Relaxed surfaces of Si2B7P7 (R3m)

Miller indices refer to the conventional cell with roughly a = 6.6 Å, c = 16.1 Å. A slab's termination, or an adsorbate's site, needn't be the most stable one. Unless it was free, the lattice is the bulk crystal's, which may come from another functional.

A (0001) slab (14 B, 14 P and 4 Si atoms), relaxed in r2SCAN with the first 16 atoms held:
32
Lattice="6.584 0 0 -3.292 5.7019 0 0 0 22.5206" pbc="T T F"
P -1.639 2.855 9.624
P 1.639 2.855 9.624
P 0 5.694 9.624
Si 0 0 9.826
B 0 1.937 10.281
B 3.292 1.901 10.277
B -1.614 4.733 10.281
B 1.614 4.733 10.281
P 0 1.792 12.239
P -1.74 4.806 12.239
P 1.74 4.806 12.239
P 3.292 1.901 12.287
B 1.648 0.951 12.975
B 4.936 0.951 12.975
Si 0 3.801 13.031
B 3.292 3.799 12.975
P 1.814 1.047 6.908
P 4.77 1.047 6.908
P 3.292 3.608 6.908
P 0 3.801 7.039
Si 0 0 7.372
B -1.633 2.858 7.652
B 1.633 2.858 7.652
B 0 5.687 7.652
P 1.656 0.956 14.972
P 4.928 0.956 14.972
P 3.292 3.789 14.972
B 0 0 15.266
B 3.292 0.029 15.327
B 1.671 2.836 15.327
B 4.913 2.836 15.327
Si 0 3.801 15.509

A (11-20) slab (28 B, 28 P and 8 Si atoms), relaxed in r2SCAN:
64
Lattice="6.5867 0 0 0.0054 9.3131 0 0 0 27.0756" pbc="T T F"
P 3.279 3.18 6.716
P 0.013 3.417 7.033
B 1.633 2.432 7.413
B 4.95 2.479 7.424
Si 3.262 4.772 8.288
P 1.487 6.02 8.437
B 0.045 4.689 8.604
Si 5.131 5.974 8.55
P 1.644 1.016 8.669
P 4.945 1.059 8.689
B 6.572 0.069 8.919
B 3.306 0.106 8.975
B 1.681 2.429 10.23
P 0.029 3.538 10.228
P 3.326 3.531 10.213
B 1.671 6.906 10.227
P 6.583 7.971 10.168
B 4.951 2.404 10.283
B 4.931 6.952 10.287
P 3.314 8.076 10.312
Si 0.055 0.013 11.879
P 4.839 1.229 11.889
Si 1.84 1.296 11.875
B 0.015 4.65 11.9
B 3.308 4.669 11.858
P 1.651 5.802 11.889
P 4.962 5.814 11.909
B 3.33 9.283 11.92
P 3.291 3.415 13.409
B 4.955 2.324 13.545
P 0.026 3.49 13.53
B 1.664 6.98 13.53
B 4.944 7.001 13.511
P 3.322 8.147 13.545
B 1.648 2.345 13.565
P 6.587 8.072 13.666
B 0.012 0.013 15.217
P 4.942 1.146 15.187
P 1.666 1.158 15.166
B 0.034 4.627 15.155
Si 3.352 4.67 15.197
P 1.549 5.886 15.186
Si 5.136 5.953 15.2
B 3.311 9.306 15.175
B 4.961 2.249 16.849
B 1.635 2.295 16.789
P 0.018 3.42 16.764
B 1.66 7.06 16.793
B 4.977 7.086 16.845
P 3.325 8.194 16.848
P 3.287 3.315 16.908
P 0.036 8.187 16.862
B 0.015 4.762 18.101
B 3.281 4.726 18.156
P 1.654 5.716 18.387
P 4.94 5.673 18.407
B 3.336 0.033 18.472
Si 1.835 1.317 18.525
P 4.777 1.363 18.638
Si 6.553 0.116 18.787
B 1.66 7.135 19.652
B 4.929 7.088 19.663
P 3.309 8.074 20.043
P 6.575 7.837 20.359

A (0001) slab (14 B, 14 P and 4 Si atoms), relaxed in r2SCAN with the first 16 atoms held:
32
Lattice="6.584 0 0 -3.292 5.7019 0 0 0 22.5059" pbc="T T F"
P 0 1.792 9.475
P 3.292 1.901 9.522
P -1.74 4.806 9.475
P 1.74 4.806 9.475
B 1.648 0.951 10.211
B 4.936 0.951 10.211
B 3.292 3.799 10.211
Si 0 3.801 10.267
P 1.653 0.954 12.239
P 4.931 0.954 12.239
P 3.292 3.793 12.239
Si 0 3.801 12.441
B 0 0 12.892
B 3.292 0.037 12.896
B 1.678 2.833 12.896
B 4.906 2.833 12.896
P 3.292 0.012 6.954
P 1.656 2.845 6.954
P 4.928 2.845 6.954
Si 0 0 7.164
B 0 1.96 7.458
B -1.595 4.722 7.458
B 1.595 4.722 7.458
B 3.292 1.901 7.552
P 0 0 14.945
P -1.645 2.852 14.937
P 1.645 2.852 14.937
P 0 5.701 14.937
B 0 1.921 15.197
B -1.628 4.741 15.197
B 1.628 4.741 15.197
Si 3.292 1.901 16.258

A (01-12) slab (21 B, 21 P and 6 Si atoms), relaxed in r2SCAN with the first 16 atoms held:
48
Lattice="6.5867 0 0 0 6.584 0 0 0 26.5671" pbc="T T F"
P 1.645 3.292 11.517
P 4.921 3.292 11.539
P 1.746 0 11.578
Si 4.752 0 11.649
B 1.631 1.648 12.689
B 4.939 1.678 12.703
B 1.631 4.936 12.689
B 4.939 4.906 12.703
P 3.298 1.552 13.773
P 3.298 5.032 13.773
P 6.559 1.653 13.857
P 6.559 4.931 13.857
B 3.278 0 15.02
B 6.577 0 15.013
B 6.552 3.292 14.986
Si 3.231 3.292 15.051
P 5.233 3.292 6.828
P 1.065 0 7.036
P 5.397 0 7.023
Si 0.939 3.292 7.178
B 1.566 1.615 8.027
B 4.978 1.687 8.043
B 4.978 4.897 8.043
B 1.566 4.969 8.027
P 3.262 1.639 9.119
P 3.262 4.945 9.119
P 6.541 1.81 9.212
P 6.541 4.774 9.212
B 3.252 0 10.287
B 3.272 3.292 10.308
Si 6.552 0 10.389
B 6.569 3.292 10.459
P 4.941 0 16.093
P 1.618 0 16.247
P 5.06 3.292 16.18
Si 1.442 3.292 16.393
B 4.975 1.618 17.232
B 4.975 4.966 17.232
B 1.601 1.587 17.478
B 1.601 4.997 17.478
P 3.329 1.629 18.48
P 6.497 1.613 18.537
P 3.329 4.955 18.48
P 6.497 4.971 18.537
B 4.102 3.292 19.101
B 5.785 3.292 19.1
B 4.055 0 19.247
Si 5.899 0 20.095

A (10-11) slab (14 B, 14 P and 4 Si atoms), relaxed in r2SCAN with the first 16 atoms held:
32
Lattice="6.5867 0 0 -3.2961 5.7027 0 0 0 22.4825" pbc="T T F"
B 4.944 0.948 9.6
B 1.636 0.954 9.568
B -0.004 3.803 9.564
B 3.283 3.809 9.568
P 3.303 1.895 10.116
P -0.022 1.905 10.246
P -1.645 4.75 10.233
P 1.63 4.768 10.246
B -0.029 1.88 12.236
B 1.648 4.787 12.236
Si 3.236 1.933 12.274
B -1.66 4.759 12.253
P 6.565 0.013 12.923
P -1.544 2.9 12.957
Si 1.461 2.958 12.998
P 0.007 5.589 12.957
Si -3.177 5.634 6.192
B -1.637 2.847 7.292
B 1.687 2.827 7.269
B 0.006 5.695 7.292
Si 5.002 0.914 7.429
P 1.672 0.937 7.544
P 0.014 3.793 7.536
P 3.316 3.786 7.544
B -1.587 2.794 14.929
B -3.277 5.692 14.904
B 0.077 5.679 14.929
B 1.741 2.796 15.186
P 0.085 3.752 15.372
P 1.697 0.893 15.455
P 3.367 3.787 15.455
P 4.99 0.921 15.6

A (10-14) slab (28 B, 28 P and 8 Si atoms), relaxed in r2SCAN with the first 32 atoms held:
64
Lattice="6.584 0 0 0 9.3131 0 0 0 25.4412" pbc="T T F"
B 3.292 0.011 10.167
P 1.552 3.427 10.153
P 5.032 3.427 10.153
B 0 4.674 10.173
Si 3.292 4.704 10.22
P 1.639 8.168 10.185
P 4.945 8.168 10.185
B 0 9.296 10.192
P 0 1.232 11.706
P 3.292 1.171 11.808
B 1.648 2.344 11.821
B 4.936 2.344 11.821
P 0 5.85 11.825
B 1.614 7.014 11.807
B 4.97 7.014 11.807
Si 3.292 5.96 11.994
P 1.74 8.086 13.447
P 4.844 8.086 13.447
Si 0 0.05 13.513
B 3.292 0.019 13.466
P 1.653 3.513 13.479
P 4.931 3.513 13.479
B 3.292 4.642 13.485
B 0 4.669 13.461
P 3.292 5.891 15
P 3.292 1.196 15.119
B 1.678 2.359 15.1
B 4.906 2.359 15.1
P 0 5.83 15.101
B 1.644 7.002 15.115
B 4.94 7.002 15.115
Si 0 1.306 15.288
P 1.815 7.948 6.679
P 4.769 7.948 6.679
P 1.659 3.521 6.924
P 4.925 3.521 6.924
Si 0 9.094 6.992
B 3.292 9.049 7.249
B 0 4.429 7.347
B 3.292 4.478 7.309
P 3.292 5.993 8.413
P 3.292 1.186 8.54
B 1.68 2.317 8.531
B 4.904 2.317 8.531
P 0 5.898 8.546
B 1.633 7.041 8.547
B 4.951 7.041 8.547
Si 0 1.282 8.607
P 1.571 3.492 16.744
P 5.013 3.492 16.744
B 0 4.652 16.712
P 1.648 8.189 16.722
P 4.936 8.189 16.722
B 3.292 9.309 16.705
B 0 9.269 16.781
Si 3.292 4.872 17.049
B 1.621 2.047 17.985
B 4.963 2.047 17.985
B 1.645 6.791 18.028
B 4.939 6.791 18.028
P 3.292 1.135 18.389
P 0 5.821 18.354
P 0 1.1 18.482
Si 3.292 6.111 18.959

A (11-23) slab (28 B, 28 P and 8 Si atoms), relaxed in r2SCAN with the first 27 atoms held:
64
Lattice="6.5867 0 0 -3.2961 10.9187 0 0 0 24.041" pbc="T T F"
P -0.027 3.97 9.787
P -1.55 9.456 9.828
Si 1.455 9.487 9.892
B 1.631 0.502 10.13
B 4.939 0.535 10.13
B -0.01 5.958 10.128
B 3.278 5.961 10.134
P 3.298 0.878 11.152
P -0.027 1.005 11.185
P -1.651 6.453 11.177
P 1.625 6.462 11.197
B -0.035 2.969 11.507
B -1.665 8.44 11.536
Si 3.231 2.996 11.565
B 1.643 8.419 11.561
P 0.002 8.989 12.476
P 5.037 3.501 12.636
P 3.263 8.934 12.595
Si 1.455 3.532 12.7
B 3.278 0.006 12.942
B 6.577 0.003 12.936
B 1.643 5.499 12.938
B 4.921 5.466 12.938
P 1.625 0.507 14.005
P 4.936 0.498 13.985
P 0.002 5.842 13.96
P 3.263 5.968 13.993
P -2.703 10.166 6.741
Si 4.443 4.443 6.905
P 1.992 4.467 6.975
P -0.4 10.02 7.027
B -1.678 6.177 7.582
B 0.115 0.799 7.697
B 1.655 6.164 7.685
B 3.266 0.781 7.755
P -0.045 6.903 8.339
P 3.315 6.895 8.289
P 4.973 1.474 8.397
P 1.681 1.632 8.433
Si 3.254 9.075 8.596
B 4.96 3.456 8.662
B -0.076 8.899 8.697
B 1.65 3.557 8.762
P 3.335 4.045 9.649
B 1.627 2.454 14.297
B 4.931 2.441 14.366
B 3.251 7.96 14.391
Si -0.184 7.981 14.473
P 0.013 2.878 15.355
P 3.249 2.96 15.363
P 1.707 8.487 15.452
B -0.003 4.8 15.693
B 3.271 5.014 15.736
B 1.683 10.445 15.74
Si -1.958 8.625 15.798
B -1.576 10.817 15.852
P -1.571 5.519 16.626
B 0.867 7.207 16.627
B 2.742 1.559 16.656
P 1.573 5.472 16.688
B -0.86 7.265 16.714
P 0.135 10.782 16.939
P 3.292 10.437 16.951
Si 0.783 1.602 17.093

A (10-17) slab (35 B, 35 P and 10 Si atoms), relaxed in r2SCAN with the first 32 atoms held:
80
Lattice="6.584 0 0 -3.292 14.3507 0 0 0 23.7563" pbc="T T F"
P -1.552 8.624 10.127
P 1.552 8.624 10.127
P 0 1.534 10.173
Si 3.292 1.602 10.363
B 1.614 2.671 10.422
B 4.97 2.671 10.422
B 0 9.833 10.432
Si 3.292 9.852 10.484
P 0 6.131 11.135
P 3.292 6.049 11.219
P -1.639 13.231 11.246
P 1.639 13.231 11.246
B 0 0.01 11.494
B -1.648 7.187 11.502
B 1.648 7.187 11.502
B 0 14.328 11.511
P 1.74 3.338 12.264
P 4.844 3.338 12.264
P 0 10.599 12.31
Si 3.292 10.667 12.5
B 3.292 4.547 12.569
Si 0 4.566 12.622
B -1.614 11.736 12.559
B 1.614 11.736 12.559
P 3.292 0.845 13.272
P 0 0.763 13.356
P -1.653 7.945 13.383
P 1.653 7.945 13.383
B 1.644 1.901 13.639
B 4.94 1.901 13.639
B 3.292 9.041 13.649
B 0 9.074 13.631
P 3.292 2.534 6.777
P 0 2.28 7.037
P -1.66 9.482 7.033
P 1.66 9.482 7.033
B 1.644 3.127 7.624
B 4.94 3.127 7.624
B 3.292 10.317 7.626
B 0 10.264 7.655
P -1.788 13.873 7.909
P 1.788 13.873 7.909
P 3.292 6.755 7.994
Si 3.292 0.766 8.174
B -1.715 7.879 8.21
B 1.715 7.879 8.21
B 0 0.714 8.342
Si 0 6.93 8.287
P 3.292 11.554 9.034
P 0 11.433 9.146
P 1.655 4.224 9.179
P 4.929 4.224 9.179
B 0 5.268 9.367
B 3.292 5.341 9.389
B -1.632 12.554 9.387
B 1.632 12.554 9.387
P -1.706 12.467 14.415
P 1.706 12.467 14.415
P 3.292 5.4 14.45
B 1.697 6.518 14.732
B 4.887 6.518 14.732
B 3.292 13.598 14.67
Si 0 5.497 14.753
Si 0 13.779 15.052
B 0 3.691 15.408
B 3.292 3.739 15.38
B -1.67 10.836 15.371
B 1.67 10.836 15.371
P 1.65 2.712 15.479
P 4.934 2.712 15.479
P 3.292 9.833 15.514
P 0 9.871 15.533
B 1.661 1.024 16.416
B 4.923 1.024 16.416
B 0 8.116 16.431
P 0 0.039 16.524
P -1.625 7.148 16.646
P 1.625 7.148 16.646
Si 3.292 0.155 17.206
Si 3.292 8.542 17.392

A (02-21) slab (28 B, 28 P and 8 Si atoms), relaxed in r2SCAN with the first 27 atoms held:
64
Lattice="6.584 0 0 -3.292 10.9249 0 0 0 23.9938" pbc="T T F"
P 3.292 2.006 10.029
P -1.653 7.471 10.018
P 1.653 7.471 10.018
Si 0 2.206 10.057
B 3.292 7.958 11.035
B 1.678 2.486 11.09
B 4.906 2.486 11.09
B 0 7.948 11.071
P 1.552 4.427 11.359
P 5.032 4.427 11.359
P 0 9.927 11.42
P 3.292 9.861 11.519
B 0 4.976 12.478
Si 3.292 5.032 12.486
B -1.644 10.439 12.475
B 1.644 10.439 12.475
P 1.653 1.512 12.825
P 4.931 1.512 12.825
P 0 6.973 12.837
Si 3.292 7.173 12.864
B 3.292 2 13.843
B 0 1.989 13.878
B -1.614 7.453 13.897
B 1.614 7.453 13.897
P 0 3.968 14.228
P -1.74 9.393 14.166
P 1.74 9.393 14.166
Si 0.816 5.681 6.359
P 3.246 7.907 7.215
B 2.635 6.132 7.275
B 0.858 0.703 7.432
B 5.71 0.73 7.443
P 1.561 2.433 7.395
P 5.006 2.468 7.359
Si 0.067 7.58 7.405
B -1.667 8.278 8.207
B 3.283 2.919 8.3
B -0.008 3.202 8.271
B 1.658 8.41 8.274
P -1.506 10.257 8.45
P 1.501 10.33 8.503
P 3.283 4.919 8.634
P 0.037 5.112 8.593
Si 0.022 0.025 9.581
B -1.638 5.506 9.634
B -0.013 10.922 9.634
B 1.635 5.494 9.698
P 3.322 3.883 14.308
B 1.687 4.406 15.239
B 4.937 4.482 15.298
B 3.258 9.96 15.279
Si 0.015 9.83 15.45
P 1.708 6.32 15.558
P -1.587 6.476 15.623
P -0.007 1.093 15.685
Si 3.286 1.089 15.764
B 0.15 7.086 16.339
B 3.29 7.155 16.256
B 1.628 1.842 16.397
B 4.945 1.842 16.399
P 2.062 3.546 17.04
P 4.518 3.543 17.042
P 2.918 8.835 16.984
P 0.6 8.655 17.273

A (01-15) slab (28 B, 28 P and 8 Si atoms), relaxed in r2SCAN with the first 27 atoms held:
64
Lattice="6.584 0 0 3.292 10.9199 0 0 0 24.0858" pbc="T T F"
P 6.584 3.852 10.017
P 3.292 3.97 10.005
P 4.945 9.447 10.026
P 8.223 9.447 10.026
B 1.648 3.483 11.071
B 4.936 3.483 11.071
B 3.292 8.938 11.065
B 6.584 8.972 11.05
P 1.552 1.512 11.341
P 5.032 1.512 11.341
P 3.292 6.955 11.437
Si 6.584 7.061 11.608
Si 3.292 1.028 12.525
B 6.584 0.999 12.477
B 4.906 6.443 12.482
B 8.262 6.443 12.482
P 1.653 4.485 12.835
P 4.931 4.485 12.835
P 6.584 9.81 12.825
P 3.292 9.928 12.813
B 3.292 4.01 13.859
B 6.584 3.976 13.873
B 4.936 9.441 13.88
B 8.232 9.441 13.88
P 5.032 7.47 14.15
P 8.136 7.47 14.15
P 6.584 1.993 14.245
Si 5.778 0.28 6.359
P 6.611 9.001 7.188
P 1.589 3.538 7.293
P 5.011 3.565 7.314
B 7.223 10.771 7.269
B 5.72 5.301 7.388
B 7.462 5.276 7.394
P 3.211 9.371 7.441
B 6.593 2.862 8.222
B 4.933 8.642 8.223
B 3.304 3.07 8.268
B 8.234 8.53 8.275
P 4.784 6.633 8.433
P 8.391 6.573 8.47
Si 6.579 0.87 8.633
P 3.311 1.063 8.639
B 1.682 0.466 9.635
B 3.3 5.977 9.635
Si 6.574 6.011 9.602
B 4.932 0.468 9.692
Si 3.309 2.103 14.437
B 4.99 1.44 15.315
B 1.612 1.511 15.278
B 6.561 6.952 15.268
Si 3.301 7.203 15.53
P 6.579 4.937 15.649
P 3.285 4.997 15.635
P 8.297 10.39 15.649
P 4.943 10.518 15.609
B 1.69 4.223 16.334
B 4.883 4.221 16.329
B 6.573 9.713 16.257
B 3.399 9.662 16.385
P 2.088 2.526 16.985
P 4.487 2.523 16.971
P 6.276 8.024 16.994
Si 3.913 8.145 17.523

A (21-31) slab (35 B, 35 P and 10 Si atoms), relaxed in r2SCAN with the first 32 atoms held:
80
Lattice="6.5867 0 0 3.3015 14.3523 0 0 0 23.6799" pbc="T T F"
B 8.235 11.734 10.044
B 3.303 4.54 10.072
B 6.591 4.534 10.071
B 4.956 11.714 10.07
P 1.645 5.662 10.337
P 4.956 5.684 10.342
P 6.614 12.852 10.333
P 3.289 12.747 10.411
B 4.951 1.893 11.141
B 3.325 9.039 11.132
Si 6.646 9.102 11.147
B 1.643 1.9 11.174
P 3.283 2.97 11.297
P 6.609 3.029 11.414
P 4.84 10.254 11.419
Si 8.422 10.323 11.435
B 1.66 6.426 12.206
B 4.939 6.447 12.18
B 3.309 13.605 12.208
B 6.597 13.598 12.207
P 1.66 0.396 12.478
P 4.936 0.375 12.473
P 6.579 7.46 12.548
P 3.318 7.565 12.469
Si 3.35 3.815 13.283
B 6.616 3.752 13.268
B 4.956 10.958 13.278
B 8.235 10.964 13.31
P 3.289 12.035 13.433
P 1.544 4.967 13.555
Si 5.126 5.036 13.571
P 6.614 12.094 13.55
Si 2.991 5.141 6.127
P 3.27 13.354 6.803
P 8.056 6.575 7.045
P 6.596 13.52 7.168
B 6.555 5.427 7.282
Si 4.745 6.12 7.252
B 4.944 12.517 7.337
B 8.21 12.468 7.307
P 3.436 3.866 8.143
B 1.78 2.915 8.242
P 6.664 3.752 8.182
P 4.934 10.829 8.225
P 8.226 10.803 8.219
B 4.998 2.791 8.258
B 6.572 9.846 8.27
B 3.293 9.854 8.297
Si 3.364 14.315 8.802
B 1.639 7.114 8.977
B 4.865 7.135 8.992
B 6.656 14.339 9.013
P 6.548 8.16 9.115
Si 1.844 1.24 9.242
P 4.874 1.188 9.264
P 3.272 8.252 9.292
B 4.948 1.04 14.345
B 1.621 1.116 14.31
B 3.302 8.289 14.286
B 6.592 8.29 14.328
P 4.94 9.379 14.525
P 8.242 9.37 14.516
P 6.582 2.185 14.554
P 3.291 2.066 14.676
B 1.637 5.789 15.384
B 6.641 12.793 15.414
Si 5.041 13.875 15.448
B 4.964 5.867 15.524
P 3.288 6.857 15.621
P 6.615 6.897 15.713
Si 3.142 12.758 15.679
P 8.035 14.107 15.883
B 3.29 3.364 16.047
B 6.598 3.375 16.021
B 4.944 10.428 16.105
B 8.213 10.379 16.112
P 1.649 4.195 16.613
P 4.946 4.184 16.568
P 6.592 11.262 16.721
P 3.269 10.961 16.974

A (20-25) slab (35 B, 35 P and 10 Si atoms), relaxed in r2SCAN with the first 32 atoms held:
80
Lattice="6.584 0 0 -3.292 14.3544 0 0 0 23.7449" pbc="T T F"
B 0 0.738 10.092
B 3.292 0.759 10.061
B -1.614 7.952 10.05
B 1.614 7.952 10.05
P 0 6.823 10.335
P -1.653 13.992 10.344
P 1.653 13.992 10.344
Si 3.292 6.969 10.475
B 1.648 3.409 11.136
B 4.936 3.409 11.136
B 3.292 10.589 11.133
Si 0 10.629 11.172
P 0 2.301 11.279
P 3.292 2.265 11.392
P -1.74 9.371 11.401
P 1.74 9.371 11.401
B 0 6.049 12.198
B 3.292 6.028 12.228
B -1.678 13.241 12.187
B 1.678 13.241 12.187
P 1.653 4.928 12.481
P 4.931 4.928 12.481
P 3.292 12.113 12.472
Si 0 12.259 12.612
B 3.292 1.524 13.27
Si 0 1.565 13.309
B -1.644 8.699 13.273
B 1.644 8.699 13.273
P 3.292 7.591 13.416
P 1.74 0.306 13.537
P 4.844 0.306 13.537
P 0 7.555 13.528
Si 0 0.004 6.237
P 3.292 6.276 6.767
P -1.598 13.076 7.061
P 1.598 13.075 7.061
P 0 6.13 7.158
B 1.644 7.152 7.317
B 4.941 7.152 7.317
B 0 14.092 7.272
Si 0 1.442 8.052
P 3.292 1.512 8.162
P -1.647 8.841 8.213
P 1.647 8.841 8.213
B 1.639 2.467 8.284
B 4.945 2.467 8.284
B 0 9.836 8.254
B 3.292 9.834 8.262
Si 3.292 5.41 8.831
B 0 5.28 9.008
B -1.666 12.543 8.99
B 1.666 12.543 8.99
P 0 11.499 9.117
P 1.56 4.095 9.248
P 5.023 4.095 9.248
P 3.292 11.421 9.28
B 1.701 4.266 14.33
B 4.883 4.266 14.331
B 3.292 11.346 14.299
B 0 11.259 14.422
P -1.662 10.222 14.53
P 1.662 10.222 14.53
P 3.292 3.131 14.566
Si 0 3.316 14.808
B 0 6.742 15.345
B -1.654 13.852 15.377
B 1.654 13.852 15.377
P 0 12.808 15.539
Si 3.292 6.938 15.592
P 3.292 12.768 15.655
P 1.534 5.593 15.784
P 5.05 5.593 15.784
B 3.292 1.899 16.026
B 0 1.891 16.121
B -1.574 9.159 16.136
B 1.574 9.159 16.136
P 1.658 1.057 16.621
P 4.926 1.057 16.62
P 0 8.267 16.696
Si 3.292 8.83 17.012
